Relaxed structures from a DFT study of these cases:
- an O vacancy with added F near the interface of orthorhombic Hf0.5Zr0.5O2(100) on amorphous SiO2
- an O vacancy near the interface of orthorhombic Hf0.5Zr0.5O2(100) on amorphous SiO2

They can include metastable forms and reference structures, such as a clean host or a free molecule. Learned potentials proposed many of the starting structures, and made any amorphous part.

A periodic cell (FHf25O174Si37Zr25, net moment 1 μB), relaxed in r2SCAN:
262
Lattice="11.3069 0 0 0.0483 11.343 0 0 0 25.8547" pbc="T T T"
O 11.18 10.267 0.01
O 6.723 1.06 0.147
O 2.869 5.994 0.164
O 4.933 7.639 0.224
O 9.299 1.858 0.273
O 0.334 6.759 0.307
O 7.253 8.821 0.277
O 4.863 4.083 0.399
O 2.44 10.91 0.366
Zr 2.438 1.828 0.942
Zr 9.109 4.102 0.932
Hf 1.083 4.947 0.919
Hf 3.56 9.304 1.073
Zr 11.31 8.599 1.161
Zr 4.652 5.819 1.276
Zr 6.835 10.695 1.261
Hf 10.471 0.6 1.429
Hf 5.908 2.753 1.36
Hf 8.244 7.38 1.4
O 8.797 10.713 1.74
O 4.261 1.555 1.769
O 10.916 3.649 1.8
O 6.606 6.162 1.829
O 1.873 8.42 1.879
O 0.956 1.074 2.446
O 7.7 3.287 2.42
O 2.036 3.41 2.417
O 5.352 10.061 2.401
O 9.943 7.909 2.539
O 8.913 5.585 2.557
O 6.484 1.005 2.75
O 3.257 5.585 2.681
O 4.189 7.921 2.66
O 11.06 10.221 2.656
O 0.733 6.085 2.915
O 5.3 3.996 2.999
O 7.515 8.606 3.025
O 3.034 10.682 3.01
O 9.791 1.577 3.112
Zr 4.622 0.471 3.646
Zr 0.275 2.842 3.601
Zr 7.065 5.076 3.62
Zr 2.454 7.32 3.615
Zr 9.287 9.697 3.714
Hf 7.943 1.761 4.045
Hf 3.431 4.059 4.014
Hf 10.343 6.278 3.973
Hf 5.667 8.569 3.97
Hf 1.272 10.874 3.958
O 3.508 1.968 4.435
O 10.362 4.224 4.49
O 5.854 6.517 4.452
O 1.26 8.778 4.499
O 8.071 11.039 4.538
O 0.542 1.28 5.013
O 9.573 8.066 5.031
O 5.108 10.295 5.018
O 7.299 3.529 5.055
O 2.748 5.805 5.13
O 1.69 3.551 5.225
O 8.504 5.775 5.154
O 3.95 8.052 5.239
O 10.757 10.377 5.237
O 6.216 1.26 5.394
O 9.207 2.016 5.736
O 4.649 4.214 5.707
O 0.161 6.51 5.715
O 2.493 11.095 5.689
O 6.941 8.746 5.878
Zr 2.334 1.816 6.288
Zr 9.136 4.043 6.289
Zr 4.569 6.313 6.278
Zr 0.072 8.621 6.256
Zr 6.905 10.839 6.445
Hf 8.147 7.271 6.485
Hf 10.444 0.665 6.578
Hf 3.619 9.659 6.563
Hf 5.876 2.884 6.664
Hf 1.366 5.135 6.663
O 6.435 5.974 6.967
O 10.978 3.939 7.143
O 1.929 8.5 7.106
O 8.849 10.913 7.073
O 4.141 1.762 7.187
O 0.866 1.169 7.63
O 9.756 8.046 7.631
O 5.23 10.313 7.6
O 7.643 3.428 7.736
O 3.138 5.668 7.71
O 8.864 5.645 7.782
O 11.15 10.229 7.789
O 4.31 7.974 7.85
O 6.535 1.164 8.008
O 2.001 3.427 7.956
O 0.714 6.309 8.325
O 9.779 1.766 8.441
O 5.241 3.931 8.447
O 3.026 10.821 8.373
F 7.358 7.591 8.497
O 7.309 9.866 8.568
Zr 6.923 5.28 8.892
Zr 2.508 7.453 8.876
Zr 9.353 9.844 8.86
Zr 4.725 0.651 8.954
Zr 0.182 2.913 8.97
Hf 10.181 6.468 9.178
Hf 1.243 10.883 9.178
Hf 7.923 1.99 9.349
Hf 5.654 8.73 9.336
Hf 3.433 4.071 9.362
O 1.198 8.8 9.647
O 5.534 6.522 9.685
O 10.312 4.398 9.826
O 3.497 1.977 9.978
O 8.259 11.305 9.976
O 0.613 1.259 10.165
O 9.571 8.232 10.212
O 2.689 5.859 10.275
O 5.103 10.496 10.293
O 7.29 3.751 10.418
O 8.412 6.011 10.4
O 10.715 10.453 10.377
O 3.884 8.248 10.546
O 6.187 1.487 10.652
O 1.597 3.58 10.656
O 11.28 6.597 11.021
O 6.926 8.91 10.996
O 4.609 4.283 11.102
O 9.16 2.228 11.15
O 2.246 10.874 11.155
Zr 2.192 1.61 11.542
Zr 9.035 4.316 11.5
Zr 4.43 6.415 11.473
Zr 0.145 8.704 11.45
Hf 10.059 0.477 11.718
Zr 6.726 10.984 11.694
Hf 8.234 7.593 11.841
Hf 1.212 5.311 11.858
Hf 5.906 3.071 12.13
O 6.376 6.39 12.159
O 1.837 8.255 12.287
Hf 3.365 9.549 12.317
O 10.863 4.021 12.526
O 8.485 11.131 12.551
O 0.29 1.521 12.679
O 2.983 5.831 12.86
O 9.891 8.23 12.88
O 3.495 1.027 12.979
O 8.778 5.846 12.999
O 10.993 10.369 12.971
O 5.174 10.412 13.123
O 6.107 1.287 13.162
O 7.466 3.834 13.241
O 4.617 7.775 13.195
O 1.907 3.317 13.29
Si 0.293 2.931 13.449
O 4.556 3.447 13.629
Si 6.107 7.261 13.575
O 7.301 8.301 13.552
Si 4.807 0.534 13.809
O 0.775 5.883 13.796
Si 10.338 9.31 14.029
Si 7.817 5.183 14.156
O 2.697 9.894 14.175
Si 2.255 6.146 14.348
Si 3.172 3.541 14.414
O 6.487 6.043 14.625
O 0.303 8.737 14.828
O 11.05 2.75 14.907
O 9.202 9.63 15.135
O 2.875 4.914 15.206
O 2.532 7.47 15.206
Si 1.874 8.955 15.185
O 4.762 0.692 15.434
O 2.853 2.37 15.495
O 8.706 5.002 15.49
O 0.361 0.313 15.969
Si 11.072 1.79 16.207
Si 4.093 1.848 16.389
O 9.525 7.37 16.451
O 9.515 1.596 16.595
O 5.044 3.171 16.561
Si 9.215 8.96 16.629
Si 9.418 5.783 16.731
O 1.789 9.575 16.7
O 10.812 5.022 17.064
Si 0.549 10.515 17.143
O 0.554 2.635 17.336
O 7.495 3.084 17.322
O 7.789 9.153 17.427
O 10.452 9.704 17.392
Si 6.037 3.587 17.768
O 3.667 1.402 17.892
Si 8.699 2.177 17.858
Si 11.088 3.818 18.13
O 8.633 5.58 18.114
O 6.094 5.161 18.174
O 0.807 0.006 18.498
O 8.087 0.934 18.671
O 9.734 3.103 18.709
Si 7.081 8.916 18.898
Si 7.343 5.814 19.02
O 5.574 2.736 19.062
O 5.466 9.055 19.184
O 0.675 4.33 19.345
O 7.322 7.386 19.312
Si 4.26 1.842 19.356
O 1.294 6.903 19.69
O 7.794 9.958 19.907
Si 8.448 0.063 19.978
Si 0.318 10.952 19.971
O 4.717 0.522 20.141
O 0.567 9.375 20.061
O 10.07 11.244 20.107
O 3.304 2.656 20.4
O 7.489 5.063 20.438
Si 1.175 5.438 20.375
O 3.095 8.735 20.424
Si 1.559 8.239 20.574
Si 4.702 8.789 20.614
O 2.641 5.098 20.929
O 1.001 0.442 21.126
O 5.091 4.37 21.196
O 7.967 0.89 21.253
Si 3.583 3.907 21.43
O 5.202 7.434 21.355
Si 4.698 0.151 21.722
Si 6.591 4.616 21.703
O 0.189 5.525 21.661
O 5.093 9.928 21.706
O 1.075 7.946 22.098
O 7.221 3.254 22.276
O 3.267 0.395 22.369
Si 7.235 1.657 22.431
Si 1.699 0.648 22.552
O 5.742 1.056 22.559
O 6.503 5.761 22.848
Si 0.458 6.623 22.828
Si 5.469 7.012 22.901
O 3.4 3.667 23.028
O 1.411 2.133 23.133
O 4.089 6.674 23.658
O 10.401 6.772 23.674
O 1.224 10.921 23.662
O 8.094 1.38 23.778
O 6.182 8.207 23.757
O 1.616 6.203 23.858
Si 2.524 2.84 24.119
Si 2.824 6.94 24.671
O 3.318 1.715 24.948
O 2.646 8.468 25.168
Si 1.136 11.099 25.25
Si 7.925 1.893 25.275
Si 10.186 6.434 25.26
Si 5.879 8.663 25.261
O 1.881 3.574 25.466
O 10.68 4.779 25.5
O 7.436 3.396 25.628
O 5.209 10.094 25.628
O 0.595 1.224 25.777
O 8.641 5.891 25.805
O 9.683 7.982 25.849

A periodic cell (FHf25O174Si37Zr25, charge +1), relaxed in r2SCAN:
262
Lattice="11.3069 0 0 0.0483 11.343 0 0 0 25.8547" pbc="T T T"
O 11.175 10.279 0.025
O 6.725 1.06 0.139
O 2.862 6.004 0.155
O 4.93 7.646 0.214
O 9.299 1.873 0.279
O 0.327 6.775 0.31
O 7.25 8.828 0.258
O 4.858 4.096 0.397
O 2.437 10.914 0.361
Zr 2.423 1.841 0.93
Zr 9.109 4.115 0.925
Hf 1.084 4.963 0.907
Hf 3.542 9.284 1.027
Zr 11.287 8.608 1.169
Hf 5.915 2.766 1.339
Zr 4.638 5.831 1.271
Zr 6.827 10.691 1.255
Hf 10.469 0.608 1.425
Hf 8.228 7.389 1.393
O 8.793 10.719 1.74
O 4.257 1.573 1.76
O 10.914 3.676 1.807
O 6.593 6.173 1.831
O 1.849 8.452 1.88
O 0.943 1.089 2.45
O 7.697 3.308 2.423
O 2.032 3.417 2.422
O 5.337 10.081 2.414
O 8.901 5.604 2.569
O 4.149 7.919 2.638
O 9.916 7.93 2.551
O 6.498 1.02 2.725
O 3.227 5.592 2.665
O 11.043 10.238 2.682
O 0.714 6.12 2.923
O 5.295 3.995 2.997
O 7.488 8.629 2.993
O 3.021 10.716 3.027
O 9.789 1.599 3.108
Zr 4.611 0.516 3.589
Zr 0.272 2.865 3.591
Zr 7.054 5.091 3.62
Zr 2.417 7.333 3.61
Zr 9.269 9.707 3.699
Hf 5.633 8.554 3.943
Hf 7.953 1.804 4.02
Hf 3.437 4.084 4.006
Hf 10.327 6.303 3.986
Hf 1.277 10.874 3.966
O 3.501 1.98 4.438
O 5.777 6.483 4.427
O 10.36 4.264 4.497
O 1.208 8.794 4.501
O 8.037 11.053 4.526
O 0.565 1.297 5.016
O 5.045 10.339 5.048
O 7.314 3.55 5.058
O 2.752 5.817 5.117
O 9.555 8.099 5.052
O 1.692 3.563 5.217
O 8.474 5.824 5.193
O 6.169 1.314 5.311
O 3.913 8.084 5.252
O 10.688 10.421 5.294
O 9.258 2.063 5.707
O 4.664 4.23 5.724
O 0.171 6.538 5.723
O 6.821 8.676 5.715
O 2.471 11.069 5.729
Zr 6.74 10.844 6.228
Zr 2.368 1.823 6.269
Zr 9.135 4.072 6.29
Zr 4.577 6.341 6.271
Zr 0.038 8.648 6.275
Hf 8.145 7.355 6.511
Hf 10.525 0.738 6.568
Hf 1.375 5.139 6.636
Hf 3.631 9.663 6.631
Hf 5.869 2.875 6.668
O 8.596 0.087 7.131
O 6.438 6.168 7.074
O 1.892 8.585 7.135
O 4.15 1.704 7.197
O 10.983 3.971 7.153
O 8.412 10.002 7.155
O 0.928 1.14 7.631
O 7.641 3.416 7.71
O 3.145 5.669 7.691
O 9.866 7.938 7.684
O 5.449 10.177 7.746
O 8.793 5.676 7.828
O 10.971 10.294 7.849
O 2.029 3.414 7.936
O 4.251 7.97 7.868
O 6.468 1.194 8.018
O 0.754 6.255 8.343
O 9.833 1.842 8.427
O 5.242 3.956 8.426
F 7.442 8.216 8.431
O 3.091 10.776 8.407
Zr 6.935 5.223 8.91
Zr 2.472 7.422 8.878
Zr 4.751 0.647 9.012
Zr 0.221 2.921 8.973
Zr 9.313 9.722 9.031
Hf 10.22 6.413 9.185
Hf 1.238 10.845 9.16
Hf 7.965 1.922 9.317
Hf 3.437 4.061 9.356
Hf 5.559 8.714 9.385
O 1.177 8.777 9.641
O 5.661 6.601 9.686
O 10.336 4.382 9.842
O 8.29 11.262 9.921
O 3.543 1.983 10.011
O 0.64 1.232 10.136
O 2.728 5.837 10.271
O 9.629 8.164 10.26
O 7.319 3.698 10.396
O 8.415 5.994 10.397
O 10.75 10.406 10.415
O 5.081 10.476 10.377
O 3.883 8.221 10.54
O 6.222 1.444 10.658
O 1.623 3.557 10.65
O 7.069 8.975 10.841
O 0.033 6.577 11.03
O 9.175 2.209 11.149
O 4.677 4.311 11.068
O 2.227 10.844 11.131
Zr 2.192 1.565 11.543
Zr 9.044 4.287 11.5
Zr 4.447 6.402 11.475
Zr 0.204 8.682 11.502
Hf 10.052 0.452 11.716
Zr 6.763 10.974 11.716
Hf 8.255 7.576 11.844
Hf 1.236 5.275 11.876
Hf 5.921 3.047 12.118
O 6.393 6.429 12.148
O 1.904 8.256 12.297
Hf 3.399 9.594 12.355
O 10.872 4.003 12.531
O 8.503 11.124 12.584
O 0.296 1.501 12.653
O 3.016 5.811 12.86
O 9.907 8.216 12.886
O 3.503 0.895 12.958
O 8.789 5.839 12.994
O 11.011 10.355 12.988
O 6.114 1.28 13.165
O 7.446 3.851 13.229
O 4.62 7.788 13.178
O 5.246 10.379 13.167
O 1.909 3.281 13.287
Si 0.292 2.898 13.449
O 7.292 8.363 13.482
O 4.529 3.388 13.575
Si 6.116 7.3 13.562
Si 4.837 0.503 13.826
O 0.808 5.863 13.798
Si 10.353 9.296 14.045
Si 7.82 5.192 14.155
O 2.719 9.88 14.201
Si 3.174 3.505 14.41
Si 2.287 6.125 14.354
O 6.51 6.093 14.612
O 0.327 8.705 14.819
O 11.042 2.702 14.898
O 9.213 9.607 15.144
O 2.906 4.884 15.198
O 2.562 7.449 15.21
Si 1.891 8.93 15.202
O 4.779 0.678 15.443
O 2.859 2.332 15.483
O 8.694 4.992 15.488
O 0.362 0.282 15.976
Si 11.064 1.755 16.213
Si 4.097 1.83 16.396
O 9.527 7.352 16.446
O 5.037 3.163 16.549
O 9.507 1.563 16.596
Si 9.22 8.94 16.642
Si 9.415 5.766 16.735
O 1.796 9.546 16.712
O 10.806 4.995 17.049
Si 0.557 10.491 17.156
O 0.547 2.614 17.331
O 7.487 3.069 17.306
O 7.794 9.139 17.431
O 10.463 9.675 17.401
Si 6.034 3.581 17.758
O 3.667 1.39 17.896
Si 8.685 2.158 17.852
Si 11.078 3.796 18.125
O 8.634 5.569 18.118
O 6.096 5.156 18.156
O 0.87 11.328 18.505
O 8.06 0.924 18.669
O 9.722 3.084 18.7
Si 7.079 8.908 18.902
Si 7.337 5.805 19.017
O 5.565 2.739 19.054
O 5.464 9.056 19.179
O 0.659 4.319 19.339
O 7.314 7.375 19.311
Si 4.256 1.841 19.359
O 1.27 6.898 19.682
O 7.795 9.948 19.911
Si 8.439 0.058 19.975
Si 0.31 10.947 19.974
O 0.543 9.368 20.079
O 10.065 11.257 20.084
O 4.72 0.527 20.151
O 3.293 2.655 20.396
O 7.477 5.048 20.431
Si 1.154 5.432 20.366
O 3.081 8.729 20.4
Si 1.547 8.232 20.566
Si 4.687 8.786 20.601
O 2.622 5.098 20.923
O 0.992 0.439 21.128
O 5.076 4.373 21.189
O 7.966 0.884 21.254
O 5.186 7.429 21.34
Si 3.568 3.91 21.42
Si 4.692 0.146 21.729
Si 6.577 4.609 21.696
O 0.17 5.52 21.655
O 5.066 9.918 21.703
O 1.087 7.931 22.098
O 7.197 3.246 22.276
O 3.262 0.403 22.377
Si 7.23 1.649 22.43
Si 1.692 0.648 22.55
O 5.746 1.032 22.575
O 6.493 5.759 22.839
Si 0.448 6.617 22.819
Si 5.46 7.009 22.883
O 3.386 3.673 23.022
O 1.4 2.129 23.139
O 4.08 6.673 23.646
O 10.395 6.781 23.672
O 6.17 8.207 23.741
O 1.216 10.919 23.663
O 8.104 1.388 23.776
O 1.599 6.188 23.86
Si 2.515 2.846 24.11
Si 2.813 6.932 24.649
O 3.312 1.729 24.952
O 2.639 8.462 25.154
Si 5.876 8.668 25.241
Si 1.13 11.103 25.247
Si 7.927 1.895 25.27
Si 10.18 6.445 25.255
O 1.871 3.581 25.465
O 10.677 4.791 25.5
O 7.432 3.398 25.633
O 5.202 10.095 25.625
O 0.591 1.23 25.777
O 8.635 5.896 25.804
O 9.672 7.989 25.851

A periodic cell (FHf25O174Si37Zr25, net moment 1 μB), relaxed in r2SCAN:
262
Lattice="11.3069 0 0 0.0483 11.343 0 0 0 25.8547" pbc="T T T"
O 11.175 10.273 0.014
O 2.878 5.996 0.139
O 6.736 1.05 0.164
O 4.945 7.638 0.206
O 9.308 1.871 0.277
O 0.348 6.773 0.293
O 7.264 8.829 0.252
O 4.868 4.091 0.401
O 2.439 10.904 0.359
Zr 9.115 4.11 0.941
Hf 1.099 4.968 0.94
Zr 2.428 1.832 0.952
Hf 3.549 9.278 1.029
Zr 11.295 8.603 1.161
Zr 4.643 5.827 1.282
Zr 6.835 10.678 1.278
Hf 10.472 0.609 1.433
Hf 5.911 2.76 1.361
Hf 8.234 7.383 1.389
O 8.803 10.721 1.743
O 4.262 1.564 1.772
O 10.923 3.667 1.813
O 6.602 6.174 1.827
O 1.855 8.443 1.862
O 0.949 1.079 2.449
O 7.698 3.299 2.435
O 2.033 3.395 2.44
O 5.322 10.065 2.405
O 9.921 7.924 2.535
O 3.2 5.568 2.641
O 8.906 5.6 2.564
O 4.142 7.891 2.617
O 11.057 10.231 2.668
O 6.495 0.999 2.759
O 0.709 6.116 2.904
O 5.296 3.998 2.994
O 7.49 8.648 2.98
O 3.028 10.709 3.028
O 9.792 1.593 3.109
Zr 4.615 0.488 3.626
Zr 0.265 2.855 3.612
Zr 7.063 5.094 3.633
Zr 2.415 7.322 3.61
Zr 9.3 9.697 3.7
Hf 5.622 8.544 3.931
Hf 3.447 4.077 4.014
Hf 10.326 6.301 3.992
Hf 1.278 10.874 3.973
Hf 7.95 1.8 4.05
O 5.736 6.453 4.389
O 3.533 1.979 4.452
O 10.36 4.27 4.497
O 1.211 8.79 4.475
O 8.097 11.049 4.551
O 0.566 1.288 5.011
O 9.588 8.081 5.029
O 7.311 3.56 5.061
O 2.766 5.807 5.103
O 5.092 10.338 5.065
O 1.698 3.554 5.221
O 8.473 5.851 5.19
O 3.897 8.089 5.229
O 10.709 10.423 5.277
O 6.259 1.278 5.385
O 9.273 2.088 5.697
O 4.67 4.221 5.729
O 0.207 6.533 5.701
O 6.723 8.582 5.69
O 2.498 11.063 5.715
Zr 2.36 1.812 6.274
Zr 9.125 4.104 6.297
Zr 4.596 6.345 6.258
Zr 0.059 8.646 6.264
Zr 6.888 10.753 6.289
Hf 10.466 0.725 6.584
Hf 1.386 5.138 6.639
Hf 8.167 7.42 6.551
Hf 3.68 9.668 6.623
Hf 5.873 2.855 6.679
O 8.446 9.571 6.974
O 10.983 3.989 7.149
O 6.441 6.158 7.062
O 1.915 8.582 7.112
O 4.146 1.699 7.202
O 8.597 0.153 7.364
O 0.895 1.142 7.601
O 7.646 3.423 7.71
O 3.162 5.671 7.68
O 9.986 7.877 7.699
O 8.793 5.692 7.827
O 5.511 10.166 7.781
O 11.006 10.279 7.811
O 2.04 3.409 7.937
O 4.263 7.978 7.859
O 6.444 1.233 8.088
O 5.243 3.962 8.434
O 0.779 6.222 8.359
O 3.106 10.779 8.386
O 9.839 1.879 8.465
F 7.419 8.08 8.532
Zr 6.928 5.243 8.896
Zr 2.475 7.421 8.862
Zr 9.277 9.786 8.867
Zr 4.74 0.649 9.029
Zr 0.225 2.951 8.97
Hf 1.243 10.855 9.139
Hf 10.222 6.442 9.193
Hf 7.958 1.925 9.333
Hf 3.445 4.073 9.355
Hf 5.545 8.71 9.408
O 1.194 8.785 9.621
O 5.611 6.579 9.691
O 10.339 4.396 9.858
O 3.552 2 10.023
O 8.335 11.275 10.021
O 0.69 1.259 10.088
O 9.591 8.232 10.223
O 2.722 5.844 10.273
O 7.304 3.712 10.393
O 8.413 6.012 10.392
O 10.76 10.441 10.353
O 5.048 10.483 10.402
O 3.865 8.222 10.548
O 6.224 1.443 10.702
O 1.617 3.576 10.656
O 7.016 8.987 10.874
O 11.321 6.614 11.026
O 4.661 4.309 11.088
O 2.225 10.855 11.114
O 9.151 2.23 11.174
Zr 2.175 1.579 11.532
Zr 9.028 4.303 11.492
Zr 4.436 6.398 11.482
Zr 0.174 8.728 11.453
Hf 9.968 0.432 11.673
Hf 8.254 7.601 11.813
Zr 6.746 10.972 11.75
Hf 1.206 5.297 11.863
Hf 5.907 3.046 12.128
O 6.39 6.443 12.139
O 1.865 8.293 12.292
Hf 3.38 9.6 12.331
O 10.853 4.022 12.53
O 0.253 1.505 12.594
O 8.47 11.134 12.651
O 2.983 5.822 12.858
O 9.902 8.222 12.871
O 3.474 0.905 12.967
O 8.778 5.857 12.986
O 10.982 10.368 12.952
O 6.083 1.29 13.201
O 7.429 3.865 13.235
O 4.611 7.789 13.18
O 5.218 10.383 13.185
O 1.878 3.27 13.29
Si 0.258 2.885 13.415
Si 6.116 7.318 13.548
O 7.29 8.381 13.473
O 4.503 3.398 13.589
Si 4.8 0.506 13.837
O 0.775 5.881 13.792
Si 10.339 9.31 14.019
Si 7.81 5.212 14.142
O 2.714 9.892 14.198
Si 2.254 6.136 14.347
Si 3.14 3.51 14.406
O 6.508 6.116 14.608
O 0.31 8.742 14.816
O 11.005 2.682 14.866
O 9.205 9.617 15.131
O 2.864 4.891 15.194
O 2.533 7.457 15.207
Si 1.878 8.946 15.188
O 4.741 0.675 15.459
O 2.835 2.349 15.498
O 8.684 5.002 15.48
O 0.35 0.286 15.966
Si 11.048 1.759 16.192
Si 4.075 1.84 16.401
O 9.52 7.362 16.443
O 9.498 1.563 16.605
O 5.03 3.162 16.558
Si 9.214 8.951 16.625
Si 9.407 5.775 16.721
O 1.786 9.555 16.708
O 10.802 5.011 17.039
Si 0.546 10.498 17.146
O 0.537 2.627 17.299
O 7.485 3.071 17.321
O 7.787 9.148 17.42
O 10.45 9.687 17.397
Si 6.027 3.581 17.762
O 3.648 1.407 17.907
Si 8.689 2.166 17.863
Si 11.083 3.808 18.107
O 8.63 5.571 18.107
O 6.088 5.158 18.156
O 0.804 0.002 18.495
O 8.071 0.938 18.695
O 9.732 3.097 18.698
Si 7.08 8.911 18.891
Si 7.336 5.806 19.008
O 5.559 2.743 19.063
O 5.467 9.059 19.178
O 0.679 4.326 19.315
O 7.316 7.378 19.299
Si 4.25 1.846 19.367
O 1.29 6.899 19.676
O 7.801 9.945 19.904
Si 8.447 0.052 19.988
Si 0.32 10.952 19.971
O 4.717 0.526 20.147
O 0.572 9.376 20.058
O 10.071 11.241 20.104
O 3.296 2.652 20.417
O 7.477 5.051 20.422
Si 1.168 5.431 20.356
O 3.095 8.723 20.42
Si 1.557 8.232 20.565
Si 4.703 8.787 20.607
O 2.632 5.095 20.921
O 1 0.446 21.126
O 5.083 4.369 21.206
O 7.97 0.86 21.277
O 5.214 7.432 21.339
Si 3.573 3.91 21.44
O 0.178 5.517 21.639
Si 4.694 0.149 21.728
Si 6.589 4.607 21.695
O 5.085 9.925 21.702
O 1.067 7.935 22.086
O 7.22 3.243 22.261
O 3.263 0.392 22.375
Si 7.233 1.648 22.439
Si 1.695 0.651 22.555
O 5.739 1.05 22.568
O 6.516 5.759 22.836
Si 0.454 6.609 22.813
Si 5.48 7.009 22.885
O 3.387 3.678 23.038
O 1.409 2.135 23.14
O 4.097 6.665 23.633
O 10.402 6.755 23.668
O 6.185 8.209 23.739
O 1.215 10.924 23.662
O 8.091 1.387 23.79
O 1.621 6.188 23.834
Si 2.518 2.845 24.131
Si 2.83 6.926 24.641
O 3.313 1.72 24.957
O 2.659 8.458 25.135
Si 5.887 8.667 25.243
Si 1.132 11.102 25.25
Si 7.927 1.891 25.289
Si 10.193 6.431 25.258
O 1.879 3.577 25.485
O 10.69 4.785 25.517
O 7.433 3.393 25.644
O 5.212 10.093 25.623
O 0.596 1.228 25.779
O 8.644 5.886 25.802
O 9.682 7.976 25.84
